Relaxed structures: P63/mmc MoSe2(0001) on P312 SrGeTeO6(0001)

9 cells of MoSe2(0001) on 4 of SrGeTeO6(0001), with [1-210] along [11-20]; the film is strained by +2.1% and +2.1% in the plane and −0.8% along its normal. The learned potential PET-MAD placed the film on the substrate, for up to three pairs of terminations. DFT then relaxed up to 6 Å on each side of the interface, with the rest of the substrate held and the rest of the film rigid, and the same atoms of each slab alone.

The interface (16 Ge, 36 Mo, 96 O, 72 Se, 16 Sr and 16 Te atoms), relaxed in r2SCAN+rVV10:
252
Lattice="-10.1345 0 0 5.0672 -8.7767 0 0 0 60.48" pbc="T T F"
Sr -7.543 -4.412 7.094
Sr -10.077 -0.023 7.094
O -6.584 -6.139 8.249
O -4.594 -4.415 8.219
O -9.118 -1.751 8.249
O -7.127 -0.027 8.219
O -4.137 -7.067 8.292
O 1.003 -7.052 8.262
O -1.534 -6.019 8.302
O 0.648 -4.414 8.323
O -6.67 -2.678 8.292
O -1.53 -2.663 8.262
O -4.068 -1.63 8.302
O -1.886 -0.025 8.323
Te -2.498 -7.294 9.333
Ge -0.008 -5.891 9.346
Te -5.031 -2.906 9.333
Ge -2.541 -1.503 9.346
Te 2.508 -7.335 9.406
Ge -5.048 -5.812 9.385
Te -0.026 -2.947 9.406
Ge -7.582 -1.424 9.385
O -3.168 -8.772 10.436
O -6.009 -7.082 10.443
O -0.917 -7.146 10.447
O -3.498 -6.027 10.429
O -5.701 -4.383 10.436
O -3.451 -2.758 10.447
O -8.542 -2.694 10.443
O -6.032 -1.639 10.429
O 1.558 -6.034 10.468
O -0.601 -4.44 10.464
O -0.976 -1.645 10.468
O -3.134 -0.051 10.464
Sr -5.065 -8.768 12.084
Sr -7.599 -4.38 12.084
Sr -2.533 -4.398 12.082
Sr -5.067 -0.01 12.082
O -4.114 -7.1 13.706
O 0.953 -7.1 13.706
O -6.625 -6.052 13.706
O -1.558 -6.052 13.706
O -4.462 -4.401 13.706
O 0.605 -4.401 13.706
O -6.648 -2.712 13.706
O -1.58 -2.712 13.706
O -9.159 -1.664 13.706
O -4.092 -1.664 13.706
O -6.996 -0.013 13.706
O -1.929 -0.013 13.706
Te -2.534 -7.314 14.781
Te 2.534 -7.314 14.781
Ge -5.067 -5.851 14.781
Ge 0 -5.851 14.781
Te -5.067 -2.926 14.781
Te 0 -2.926 14.781
Ge -7.601 -1.463 14.781
Ge -2.534 -1.463 14.781
O -6.02 -7.1 15.856
O -0.953 -7.1 15.856
O -3.509 -6.052 15.856
O 1.558 -6.052 15.856
O -5.672 -4.401 15.856
O -0.605 -4.401 15.856
O -8.554 -2.712 15.856
O -3.487 -2.712 15.856
O -6.043 -1.664 15.856
O -0.976 -1.664 15.856
O -8.206 -0.013 15.856
O -3.139 -0.013 15.856
Sr -2.534 -4.388 17.48
Sr 2.534 -4.388 17.48
Sr -5.067 0 17.48
Sr 0 0 17.48
O -4.114 -7.1 19.103
O 0.953 -7.1 19.103
O -6.625 -6.052 19.103
O -1.558 -6.052 19.103
O -4.462 -4.401 19.103
O 0.605 -4.401 19.103
O -6.648 -2.712 19.103
O -1.58 -2.712 19.103
O -9.159 -1.664 19.103
O -4.092 -1.664 19.103
O -6.996 -0.013 19.103
O -1.929 -0.013 19.103
Te -2.534 -7.314 20.178
Te 2.534 -7.314 20.178
Ge -5.067 -5.851 20.178
Ge 0 -5.851 20.178
Te -5.067 -2.926 20.178
Te 0 -2.926 20.178
Ge -7.601 -1.463 20.178
Ge -2.534 -1.463 20.178
O -6.02 -7.1 21.253
O -0.953 -7.1 21.253
O -3.509 -6.052 21.253
O 1.558 -6.052 21.253
O -5.672 -4.401 21.253
O -0.605 -4.401 21.253
O -8.554 -2.712 21.253
O -3.487 -2.712 21.253
O -6.043 -1.664 21.253
O -0.976 -1.664 21.253
O -8.206 -0.013 21.253
O -3.139 -0.013 21.253
Sr -2.527 -4.391 22.881
Sr 2.516 -4.372 22.882
Sr -5.055 -0.004 22.879
Sr -0.006 -0.009 22.878
O 3.149 -8.774 24.516
O -4.151 -7.088 24.491
O 0.941 -7.13 24.546
O -1.56 -6.059 24.527
O -6.662 -5.989 24.532
O -4.444 -4.407 24.52
O -6.665 -2.705 24.526
O -1.568 -2.74 24.537
O -4.074 -1.666 24.526
O -9.168 -1.641 24.529
O -6.98 -0.03 24.509
O 0.618 -4.409 24.554
Te -2.581 -7.344 25.555
Te 2.559 -7.289 25.628
Ge 0.018 -5.852 25.596
Ge -5.112 -5.843 25.617
Te -5.087 -2.934 25.58
Te 0.035 -2.909 25.649
Ge -7.633 -1.467 25.635
Ge -2.479 -1.457 25.573
O -3.54 -6.077 26.644
O -6.005 -7.089 26.667
O -1.049 -7 26.718
O -5.574 -4.382 26.727
O -0.592 -4.425 26.69
O -8.522 -2.72 26.686
O -3.532 -2.61 26.713
O -1.023 -1.739 26.732
O -6.035 -1.643 26.662
O -8.15 -0.009 26.699
O -3.075 -0.044 26.668
O 1.468 -6.18 26.76
Sr 0.042 -8.681 27.824
Sr -2.599 -4.378 27.84
Se -6.332 -6.482 30.476
Se -2.95 -6.492 30.509
Se 0.426 -6.477 30.504
Se -8.022 -3.561 30.482
Se -4.646 -3.55 30.506
Se -1.227 -3.536 30.547
Se -9.713 -0.632 30.481
Se -2.946 -0.632 30.505
Se -6.362 -0.649 30.561
Mo -4.648 -7.462 32.129
Mo 2.118 -7.455 32.131
Mo -6.336 -4.535 32.129
Mo -2.951 -4.531 32.146
Mo 0.448 -4.537 32.145
Mo -8.049 -1.623 32.149
Mo -1.256 -1.585 32.145
Mo -1.262 -7.45 32.155
Mo -4.634 -1.611 32.155
Se -6.331 -6.482 33.763
Se -2.961 -6.481 33.775
Se 0.436 -6.485 33.779
Se -8.014 -3.567 33.783
Se -4.643 -3.564 33.775
Se -1.253 -3.551 33.775
Se -9.715 -0.621 33.783
Se -6.341 -0.638 33.781
Se -2.95 -0.621 33.779
Se -4.64 -7.458 36.992
Se -1.262 -7.458 36.992
Se 2.116 -7.458 36.992
Se -6.329 -4.532 36.992
Se -2.951 -4.532 36.992
Se 0.427 -4.532 36.992
Se -8.018 -1.607 36.992
Se -4.64 -1.607 36.992
Se -1.262 -1.607 36.992
Mo -6.329 -6.483 38.631
Mo -2.951 -6.483 38.631
Mo 0.427 -6.483 38.631
Mo -8.018 -3.557 38.631
Mo -4.64 -3.557 38.631
Mo -1.262 -3.557 38.631
Mo -9.707 -0.632 38.631
Mo -6.329 -0.632 38.631
Mo -2.951 -0.632 38.631
Se -4.641 -7.459 40.27
Se -1.263 -7.459 40.27
Se 2.115 -7.459 40.27
Se -6.33 -4.534 40.27
Se -2.952 -4.534 40.27
Se 0.426 -4.534 40.27
Se -8.019 -1.608 40.27
Se -4.641 -1.608 40.27
Se -1.263 -1.608 40.27
Se -6.329 -6.485 43.505
Se -2.951 -6.485 43.505
Se 0.427 -6.485 43.505
Se -8.018 -3.559 43.505
Se -4.64 -3.559 43.505
Se -1.262 -3.559 43.505
Se -9.707 -0.634 43.505
Se -6.329 -0.634 43.505
Se -2.951 -0.634 43.505
Mo -4.64 -7.46 45.142
Mo -1.262 -7.46 45.142
Mo 2.116 -7.46 45.142
Mo -6.329 -4.535 45.142
Mo -2.951 -4.535 45.142
Mo 0.427 -4.535 45.142
Mo -8.018 -1.609 45.142
Mo -4.64 -1.609 45.142
Mo -1.262 -1.609 45.142
Se -6.328 -6.484 46.78
Se -2.95 -6.484 46.78
Se 0.428 -6.484 46.78
Se -8.017 -3.559 46.78
Se -4.639 -3.559 46.78
Se -1.261 -3.559 46.78
Se -9.707 -0.633 46.78
Se -6.328 -0.633 46.78
Se -2.95 -0.633 46.78
Se -4.645 -7.456 50.028
Se -1.267 -7.456 50.028
Se 2.111 -7.456 50.028
Se -6.334 -4.531 50.028
Se -2.956 -4.531 50.028
Se 0.422 -4.531 50.028
Se -8.023 -1.605 50.028
Se -4.645 -1.605 50.028
Se -1.267 -1.605 50.028
Mo -6.335 -6.48 51.656
Mo -2.957 -6.48 51.656
Mo 0.421 -6.48 51.656
Mo -8.024 -3.554 51.656
Mo -4.646 -3.554 51.656
Mo -1.268 -3.554 51.656
Mo -9.713 -0.629 51.656
Mo -6.335 -0.629 51.656
Mo -2.957 -0.629 51.656
Se -4.646 -7.455 53.29
Se -1.268 -7.455 53.29
Se 2.11 -7.455 53.29
Se -6.335 -4.529 53.29
Se -2.957 -4.529 53.29
Se 0.421 -4.529 53.29
Se -8.024 -1.604 53.29
Se -4.646 -1.604 53.29
Se -1.268 -1.604 53.29

The strained slab of P63/mmc MoSe2(0001) alone (36 Mo and 72 Se atoms), relaxed in r2SCAN+rVV10:
108
Lattice="-10.1345 0 0 5.0672 -8.7767 0 0 0 35.84" pbc="T T F"
Se -6.329 -6.469 6.524
Se -2.951 -6.469 6.524
Se 0.427 -6.469 6.524
Se -8.018 -3.544 6.524
Se -4.64 -3.544 6.524
Se -1.262 -3.544 6.524
Se -9.707 -0.618 6.524
Se -6.329 -0.618 6.524
Se -2.951 -0.618 6.524
Mo -4.64 -7.444 8.157
Mo -1.262 -7.445 8.157
Mo 2.116 -7.445 8.157
Mo -6.329 -4.519 8.157
Mo -2.951 -4.519 8.157
Mo 0.427 -4.519 8.157
Mo -8.018 -1.593 8.157
Mo -4.64 -1.593 8.157
Mo -1.262 -1.593 8.157
Se -6.329 -6.47 9.791
Se -2.951 -6.469 9.791
Se 0.427 -6.469 9.791
Se -8.018 -3.544 9.791
Se -4.64 -3.544 9.791
Se -1.262 -3.544 9.791
Se -9.707 -0.618 9.791
Se -6.329 -0.618 9.791
Se -2.951 -0.618 9.791
Se -4.639 -7.454 13.026
Se -1.26 -7.454 13.026
Se 2.118 -7.454 13.026
Se -6.328 -4.528 13.026
Se -2.949 -4.528 13.026
Se 0.429 -4.528 13.026
Se -8.017 -1.603 13.026
Se -4.638 -1.603 13.026
Se -1.26 -1.603 13.026
Mo -6.327 -6.479 14.665
Mo -2.949 -6.479 14.665
Mo 0.429 -6.479 14.665
Mo -8.016 -3.553 14.665
Mo -4.638 -3.553 14.665
Mo -1.26 -3.553 14.665
Mo -9.706 -0.627 14.665
Mo -6.327 -0.627 14.665
Mo -2.949 -0.627 14.665
Se -4.639 -7.455 16.304
Se -1.261 -7.455 16.304
Se 2.117 -7.455 16.304
Se -6.328 -4.529 16.304
Se -2.95 -4.529 16.304
Se 0.428 -4.529 16.304
Se -8.017 -1.604 16.304
Se -4.639 -1.604 16.304
Se -1.261 -1.604 16.304
Se -6.327 -6.481 19.539
Se -2.949 -6.481 19.539
Se 0.429 -6.481 19.539
Se -8.016 -3.555 19.539
Se -4.638 -3.555 19.539
Se -1.26 -3.555 19.539
Se -9.705 -0.63 19.539
Se -6.327 -0.63 19.539
Se -2.949 -0.63 19.539
Mo -4.638 -7.456 21.177
Mo -1.26 -7.456 21.177
Mo 2.118 -7.456 21.177
Mo -6.327 -4.53 21.177
Mo -2.949 -4.53 21.177
Mo 0.429 -4.53 21.177
Mo -8.017 -1.605 21.177
Mo -4.638 -1.605 21.177
Mo -1.26 -1.605 21.177
Se -6.326 -6.48 22.814
Se -2.948 -6.48 22.814
Se 0.43 -6.48 22.814
Se -8.016 -3.555 22.814
Se -4.637 -3.555 22.814
Se -1.259 -3.555 22.814
Se -9.705 -0.629 22.814
Se -6.327 -0.629 22.814
Se -2.948 -0.629 22.814
Se -4.644 -7.452 26.062
Se -1.265 -7.452 26.062
Se 2.113 -7.452 26.062
Se -6.333 -4.527 26.062
Se -2.954 -4.527 26.062
Se 0.424 -4.527 26.062
Se -8.022 -1.601 26.062
Se -4.644 -1.601 26.062
Se -1.265 -1.601 26.062
Mo -6.333 -6.476 27.69
Mo -2.955 -6.476 27.69
Mo 0.423 -6.476 27.69
Mo -8.022 -3.55 27.69
Mo -4.644 -3.55 27.69
Mo -1.266 -3.55 27.69
Mo -9.711 -0.625 27.69
Mo -6.333 -0.625 27.69
Mo -2.955 -0.625 27.69
Se -4.644 -7.451 29.324
Se -1.266 -7.451 29.324
Se 2.112 -7.451 29.324
Se -6.333 -4.525 29.324
Se -2.955 -4.525 29.324
Se 0.423 -4.525 29.324
Se -8.022 -1.599 29.324
Se -4.644 -1.599 29.324
Se -1.266 -1.599 29.324
